Relaxed structures from a DFT study of the aqueous equilibrium [Ru(C6H5O7)(H2O)3] ⇌ [Ru(C6H5O7)(OH)(H2O)2]⁻ + H⁺; ligand, in any protonation state: citrate

They can include metastable forms and fragments. Learned potentials proposed many of the starting structures.

A dissolved species with 12 outer waters (6 C, 34 H, 22 O and 1 Ru atoms, charge -1, doublet), relaxed in B3LYP-D4 in a continuum of water:
63
pbc="F F F"
Ru 0.512 -0.975 -0.386
O 1.096 0.909 -0.499
C 1.143 1.458 0.814
C 2.454 1.04 1.503
C 2.783 -0.449 1.57
O 2.2 -1.292 0.787
O 3.679 -0.815 2.354
C 1.072 2.992 0.703
C -0.099 3.496 -0.119
O -0.73 4.507 0.153
O -0.389 2.785 -1.199
C -0.043 0.9 1.64
O -0.465 -0.253 1.268
O -0.529 1.525 2.599
H 3.286 1.502 0.946
H 2.494 1.444 2.525
H 1.049 3.462 1.691
H 1.984 3.332 0.186
O -1.136 -0.719 -1.449
O 1.639 -1.559 -2.082
O -0.03 -3.028 -0.064
H 0.175 1.925 -1.167
H -1.762 -0.14 -0.966
H 1.686 -2.535 -2.198
H 1.394 -1.151 -2.958
H -0.98 -3.172 -0.317
H 0.499 -3.626 -0.647
O -2.91 2.696 1.655
H -2.575 3.502 1.229
H -2.122 2.32 2.099
O -1.559 0.071 -3.898
H -1.399 -0.296 -2.972
H -2.163 -0.552 -4.328
O 1.781 -4.243 -1.653
H 1.824 -5.114 -2.073
H 2.515 -4.196 -0.985
O -4.33 -1.531 0.386
H -5.295 -1.525 0.47
H -4.076 -0.632 0.056
O -2.486 -1.743 2.508
H -1.768 -1.196 2.126
H -3.192 -1.709 1.829
O -2.786 2.298 -2.719
H -2.416 1.554 -3.247
H -2.005 2.662 -2.261
O -2.508 -3.013 -1.153
H -3.244 -2.69 -0.59
H -2.072 -2.166 -1.435
O -3.303 0.853 -0.387
H -3.171 1.51 0.336
H -3.277 1.371 -1.224
O 4.97 0.962 4.01
H 4.503 0.329 3.412
H 5.64 0.426 4.459
O 1.08 -0.352 -4.397
H 1.219 -0.923 -5.168
H 0.103 -0.189 -4.364
O 0.714 3.264 4.376
H 0.29 2.685 3.704
H 0.08 3.983 4.512
O 3.491 -3.689 0.345
H 4.401 -3.468 0.099
H 3.067 -2.821 0.558

A dissolved species with 12 outer waters (6 C, 34 H, 22 O and 1 Ru atoms, charge -1, doublet), relaxed in B3LYP-D4 in a continuum of water:
63
pbc="F F F"
Ru -0.233 1.075 0.528
O 0.991 0.668 -1.098
C 0.12 0.481 -2.243
C -0.268 1.864 -2.769
C -0.978 2.842 -1.836
O -1.092 2.606 -0.57
O -1.442 3.88 -2.335
C 0.888 -0.318 -3.304
C 1.375 -1.668 -2.777
O 1.394 -2.661 -3.532
O 1.744 -1.689 -1.549
C -1.139 -0.298 -1.776
O -1.449 -0.165 -0.519
O -1.803 -0.962 -2.566
H -0.902 1.744 -3.658
H 0.652 2.369 -3.106
H 1.774 0.268 -3.6
H 0.264 -0.459 -4.194
O 0.53 -0.361 1.634
O 1.072 2.434 1.398
O -1.614 1.478 2.073
H 1.453 -0.234 -1.021
H 1.348 -0.733 1.252
H 0.861 2.594 2.353
H 2.007 2.067 1.362
H -1.163 1.812 2.882
H -2.155 0.676 2.333
O 0.145 2.425 3.925
H 0.526 1.562 4.24
H 0.138 3.035 4.677
O 1.115 -0.049 4.211
H 0.557 -0.666 4.709
H 0.88 -0.202 3.25
O -3.146 -0.652 2.524
H -2.535 -1.39 2.289
H -3.655 -0.469 1.7
O 0.419 -3.66 -0.069
H 0.818 -2.874 -0.504
H 0.548 -4.355 -0.753
O 3.195 -1.381 0.839
H 2.919 -1.578 -0.075
H 2.948 -2.189 1.351
O 2.201 -3.658 2.032
H 2.784 -4.431 1.993
H 1.55 -3.786 1.297
O 3.465 1.339 1.224
H 4.037 1.497 1.99
H 3.373 0.358 1.163
O -1.244 4.385 -5.042
H -1.569 5.29 -5.151
H -1.312 4.208 -4.074
O 1.041 -5.134 -2.361
H 1.256 -4.271 -2.797
H 1.892 -5.591 -2.283
O -1.105 -2.448 2.038
H -0.863 -3.026 1.289
H -0.49 -1.676 1.922
O -4.172 0.112 0.051
H -4.16 1.095 0.11
H -3.264 -0.096 -0.255
O -3.81 2.898 0.146
H -3.876 3.19 1.068
H -2.845 2.878 -0.036

A dissolved species with 12 outer waters (6 C, 34 H, 22 O and 1 Ru atoms, charge -1, doublet), relaxed in B3LYP-D4 in a continuum of water:
63
pbc="F F F"
Ru 0.116 0.744 0.975
O 1.437 -0.072 -0.399
C 0.761 -0.095 -1.68
C 0.816 1.311 -2.284
C 0.204 2.469 -1.506
O -0.047 2.381 -0.253
O -0.013 3.534 -2.126
C 1.483 -1.095 -2.589
C 1.62 -2.492 -1.983
O 1.642 -3.49 -2.731
O 1.735 -2.552 -0.709
C -0.713 -0.514 -1.435
O -1.195 -0.203 -0.271
O -1.363 -1.074 -2.318
H 0.355 1.292 -3.281
H 1.878 1.572 -2.432
H 2.503 -0.719 -2.77
H 0.975 -1.152 -3.559
O 0.264 -0.816 2.173
O 1.554 1.775 2.049
O -1.316 1.595 2.268
H 1.649 -1.053 -0.23
H 0.01 -0.576 3.078
H 1.278 1.993 2.978
H 2.437 1.295 2.079
H -1.793 2.379 1.862
H -2.03 0.95 2.556
O -3.072 -1.816 0.968
H -2.5 -1.19 0.47
H -2.415 -2.468 1.321
O -3.705 -2.543 -1.708
H -3.669 -2.444 -0.734
H -2.929 -2.017 -1.996
O 1.143 -3.327 -5.419
H 0.628 -4.124 -5.615
H 1.313 -3.373 -4.446
O -3.223 -0.068 3.048
H -2.959 -0.533 3.856
H -3.243 -0.766 2.342
O -1.482 5.283 -0.599
H -0.87 5.908 -0.181
H -0.907 4.69 -1.145
O -1.01 -3.228 2.036
H -0.461 -3.826 1.478
H -0.506 -2.377 2.059
O 3.813 0.416 1.967
H 4.406 0.524 2.725
H 3.492 -0.524 2.012
O 0.642 -4.774 0.425
H 1.123 -4.022 -0.003
H 1.315 -5.242 0.941
O -2.666 3.63 1.24
H -3.043 4.202 1.925
H -2.215 4.242 0.603
O 0.306 2.369 4.354
H 0.349 1.684 5.038
H -0.454 2.114 3.781
O 2.656 -2.038 2.079
H 2.66 -2.454 1.201
H 1.75 -1.629 2.144
O 0.611 3.832 -4.802
H 0.39 3.727 -3.847
H 0.485 4.775 -4.981
